Relaxed structures: Sr2AlNbO6

In Sr2AlNbO6, a fraction x of the Sr atoms was replaced by Ba. Every composition used one cell of 10 atoms with 2 of these sites, and the atoms and the lattice relaxed.

Sr2AlNbO6 (Fm-3m), relaxed in r2SCAN (VASP):
{"group": "Fm-3m", "cell": {"a": 7.789}, "sites": [["Al", "4a", 0, 0, 0], ["Nb", "4b", 0, 0, 0.5], ["O", "24e", 0, 0, 0.2454], ["Sr", "8c", 0.25, 0.25, 0.25]]}

Sr2AlNbO6 (Fm-3m), relaxed in vdW-DF3-opt1 (Quantum ESPRESSO):
{"group": "Fm-3m", "cell": {"a": 7.775}, "sites": [["Al", "4a", 0, 0, 0], ["Nb", "4b", 0, 0, 0.5], ["O", "24e", 0, 0, 0.2455], ["Sr", "8c", 0.25, 0.25, 0.25]]}

BaSrAlNbO6 (F-43m), relaxed in PBEsol (VASP):
{"group": "F-43m", "cell": {"a": 7.855}, "sites": [["Al", "4a", 0, 0, 0], ["Ba", "4d", 0.25, 0.25, 0.75], ["Nb", "4b", 0, 0, 0.5], ["O", "24f", 0, 0, 0.2466], ["Sr", "4c", 0.25, 0.25, 0.25]]}

BaSrAlNbO6 (F-43m), relaxed in vdW-DF3-opt1 (Quantum ESPRESSO):
{"group": "F-43m", "cell": {"a": 7.875}, "sites": [["Al", "4a", 0, 0, 0], ["Ba", "4d", 0.25, 0.25, 0.75], ["Nb", "4b", 0, 0, 0.5], ["O", "24f", 0, 0, 0.2466], ["Sr", "4c", 0.25, 0.25, 0.25]]}

BaSrAlNbO6 (F-43m), relaxed in LDA (ABINIT):
{"group": "F-43m", "cell": {"a": 7.781}, "sites": [["Al", "4a", 0, 0, 0], ["Ba", "4d", 0.25, 0.25, 0.75], ["Nb", "4b", 0, 0, 0.5], ["O", "24f", 0, 0, 0.2458], ["Sr", "4c", 0.25, 0.25, 0.25]]}

Ba2AlNbO6 (Fm-3m), relaxed in r2SCAN (VASP):
{"group": "Fm-3m", "cell": {"a": 7.973}, "sites": [["Al", "4a", 0, 0, 0], ["Ba", "8c", 0.25, 0.25, 0.25], ["Nb", "4b", 0, 0, 0.5], ["O", "24e", 0, 0, 0.2474]]}

Ba2AlNbO6 (Fm-3m), relaxed in vdW-DF3-opt1 (Quantum ESPRESSO):
{"group": "Fm-3m", "cell": {"a": 7.965}, "sites": [["Al", "4a", 0, 0, 0], ["Ba", "8c", 0.25, 0.25, 0.25], ["Nb", "4b", 0, 0, 0.5], ["O", "24e", 0, 0, 0.2476]]}
